Relaxed structures: I4/mcm Ta2Si(101) on P63/mmc Pt2Si3(10-10)

4 cells of Ta2Si(101) on 2 of Pt2Si3(10-10), with [10-1] along [1-210]; the film is strained by −1.9% and −2.5% in the plane and +1.6% along its normal. The learned potential PET-MAD placed the film on the substrate, for up to three pairs of terminations. DFT then relaxed up to 6 Å on each side of the interface, with the rest of the substrate held and the rest of the film rigid, and the same atoms of each slab alone.

The interface (32 Pt, 72 Si and 48 Ta atoms), relaxed in r2SCAN+rVV10:
152
Lattice="7.8052 0 0 0 12.003 0 0 0 38.4" pbc="T T F"
Si 3.901 9.014 7.221
Si 7.804 9.014 7.221
Pt 1.949 7.651 7.939
Pt 5.852 7.651 7.939
Pt 1.949 10.373 7.931
Pt 5.851 10.373 7.931
Si 1.949 0.762 7.965
Si 5.851 0.762 7.965
Si 1.952 5.258 7.963
Si 5.854 5.258 7.963
Pt 0 1.645 9.045
Pt 3.902 1.645 9.045
Pt 3.902 4.373 9.041
Pt 7.804 4.373 9.041
Si 3.901 6.775 9.034
Si 7.804 6.775 9.034
Si 3.901 11.246 9.031
Si 7.803 11.246 9.031
Si 1.952 3.011 10.064
Si 5.855 3.011 10.064
Si 1.954 9.002 10.187
Si 5.856 9.002 10.187
Si -0.001 0.783 11.271
Si 3.902 0.783 11.271
Si 0 5.221 11.27
Si 3.903 5.221 11.27
Pt 0.001 7.649 11.278
Pt 3.904 7.649 11.278
Pt 0 10.358 11.269
Pt 3.902 10.358 11.269
Pt 1.951 1.644 12.383
Pt 5.854 1.644 12.383
Pt 1.951 4.357 12.383
Pt 5.854 4.357 12.383
Si 1.951 6.779 12.383
Si 5.854 6.779 12.383
Si 1.951 11.226 12.383
Si 5.854 11.226 12.383
Si 0 3.001 13.51
Si 3.903 3.001 13.51
Si 0 9.002 13.51
Si 3.903 9.002 13.51
Si 2.115 0.733 14.632
Si 5.922 0.742 14.602
Si 1.818 5.258 14.598
Si 5.811 5.27 14.63
Pt 1.814 7.63 14.643
Pt 5.878 10.34 14.566
Pt 2.037 10.334 14.693
Pt 5.799 7.661 14.813
Pt 0.119 1.642 15.631
Pt 3.78 4.373 15.596
Si 0.027 11.198 15.698
Pt 4.067 1.601 15.799
Pt 7.725 4.379 15.786
Si 3.791 6.821 15.81
Si 3.988 11.116 15.888
Si 7.744 6.804 15.994
Si 5.985 2.825 16.826
Si 1.927 3.268 16.791
Si 1.766 8.773 16.878
Si 5.796 8.863 17.044
Si 0.064 0.605 17.86
Si 4.628 0.67 17.941
Si 3.707 5.318 17.877
Pt 7.711 10.232 17.874
Pt 3.64 7.707 18.086
Si 0.136 5.189 18.19
Pt 2.319 1.283 18.279
Pt 4.199 10.406 18.274
Pt 0.06 7.572 18.352
Pt 5.746 4.375 18.646
Si 5.743 6.74 18.951
Si 1.959 10.849 19
Pt 2.056 4.154 19.108
Pt 6.3 1.726 19.157
Si 4 2.81 19.358
Si 1.821 7.7 20.032
Si 5.712 10.697 20.116
Si 1.346 1.806 20.323
Ta 3.906 0.509 20.785
Ta 4.018 6.469 20.834
Ta 0.101 9.568 20.756
Ta 7.669 3.723 20.941
Si 1.616 5.55 21.131
Si 5.509 8.569 21.155
Ta 3.201 9.591 21.22
Si 5.422 2.645 21.288
Ta 7.102 6.598 21.306
Si 1.518 11.574 21.281
Ta 6.999 0.542 21.569
Ta 3.066 3.484 21.713
Ta 5.536 4.667 22.846
Ta 1.659 7.657 22.822
Ta 1.586 1.558 22.932
Ta 5.511 10.582 22.894
Si 7.066 8.532 23.096
Si 3.144 11.497 23.131
Si 7.02 2.564 23.214
Si 3.152 5.584 23.17
Ta 4.656 1.549 23.497
Ta 0.786 4.627 23.502
Ta 4.688 7.609 23.478
Ta 0.771 10.574 23.518
Ta 3.177 3.541 24.848
Ta 7.063 6.544 24.819
Ta 3.172 9.532 24.828
Ta 7.077 0.535 24.856
Si 0.809 8.576 25.146
Si 0.795 2.602 25.17
Si 4.703 5.6 25.152
Si 4.707 11.578 25.168
Ta 2.361 0.552 25.479
Ta 6.244 3.567 25.498
Ta 2.35 6.556 25.463
Ta 6.266 9.541 25.462
Ta 4.739 1.625 26.784
Ta 0.837 4.626 26.784
Ta 4.739 7.627 26.784
Ta 0.837 10.627 26.784
Si 2.356 2.56 27.145
Si 6.259 5.56 27.145
Si 2.356 8.561 27.145
Si 6.259 11.562 27.145
Ta 7.778 1.628 27.484
Ta 3.875 4.628 27.484
Ta 7.778 7.629 27.484
Ta 3.875 10.63 27.484
Ta 2.367 0.527 28.783
Ta 6.269 3.528 28.783
Ta 2.367 6.529 28.783
Ta 6.269 9.53 28.783
Si 3.92 2.592 29.072
Si 0.018 5.592 29.072
Si 3.92 8.593 29.072
Si 0.018 11.594 29.072
Ta 5.417 0.523 29.444
Ta 1.515 3.524 29.444
Ta 5.417 6.524 29.444
Ta 1.515 9.525 29.444
Ta 7.781 1.614 30.646
Ta 3.878 4.615 30.646
Ta 7.781 7.615 30.646
Ta 3.878 10.616 30.646
Ta 2.931 1.573 31.195
Ta 6.833 4.574 31.195
Ta 2.931 7.575 31.195
Ta 6.833 10.576 31.195
Si 5.383 2.495 31.291
Si 1.481 5.496 31.291
Si 5.383 8.497 31.291
Si 1.481 11.497 31.291

The strained slab of I4/mcm Ta2Si(101) alone (24 Si and 48 Ta atoms), relaxed in r2SCAN+rVV10:
72
Lattice="7.8052 0 0 0 12.003 0 0 0 24" pbc="T T F"
Si 5.476 2.679 6.839
Si 1.573 5.679 6.839
Si 5.476 8.68 6.839
Si 1.573 11.681 6.839
Ta 4.06 0.556 6.916
Ta 0.158 3.557 6.916
Ta 4.06 6.558 6.916
Ta 0.158 9.558 6.916
Ta 7.002 0.594 7.434
Ta 3.099 3.595 7.434
Ta 7.002 6.596 7.434
Ta 3.099 9.596 7.434
Ta 1.599 1.661 8.663
Ta 5.502 4.662 8.663
Ta 1.599 7.663 8.663
Ta 5.502 10.664 8.663
Si 7.006 2.583 9.05
Si 3.103 5.584 9.05
Si 7.006 8.585 9.05
Si 3.103 11.586 9.05
Ta 4.641 1.663 9.314
Ta 0.739 4.663 9.314
Ta 4.641 7.664 9.313
Ta 0.739 10.665 9.314
Ta 7.051 0.574 10.69
Ta 3.148 3.575 10.69
Ta 7.051 6.575 10.69
Ta 3.148 9.576 10.69
Si 0.773 2.65 10.983
Si 4.675 5.651 10.983
Si 0.773 8.652 10.983
Si 4.675 11.652 10.983
Ta 2.313 0.609 11.333
Ta 6.216 3.61 11.333
Ta 2.313 6.611 11.333
Ta 6.216 9.611 11.333
Ta 4.696 1.689 12.63
Ta 0.793 4.69 12.63
Ta 4.696 7.691 12.63
Ta 0.793 10.692 12.63
Si 2.313 2.624 12.991
Si 6.215 5.625 12.991
Si 2.313 8.625 12.991
Si 6.215 11.626 12.991
Ta 7.734 1.692 13.33
Ta 3.832 4.693 13.33
Ta 7.734 7.693 13.33
Ta 3.832 10.694 13.33
Ta 2.323 0.592 14.629
Ta 6.226 3.592 14.629
Ta 2.323 6.593 14.629
Ta 6.226 9.594 14.629
Si 3.877 2.656 14.918
Si 7.779 5.657 14.918
Si 3.877 8.657 14.918
Si 7.779 11.658 14.918
Ta 5.374 0.587 15.29
Ta 1.471 3.588 15.29
Ta 5.374 6.588 15.29
Ta 1.471 9.589 15.29
Ta 7.738 1.678 16.492
Ta 3.835 4.679 16.492
Ta 7.738 7.679 16.492
Ta 3.835 10.68 16.492
Ta 2.887 1.638 17.041
Ta 6.79 4.638 17.041
Ta 2.887 7.639 17.041
Ta 6.79 10.64 17.041
Si 5.34 2.559 17.137
Si 1.437 5.56 17.137
Si 5.34 8.561 17.137
Si 1.437 11.562 17.137
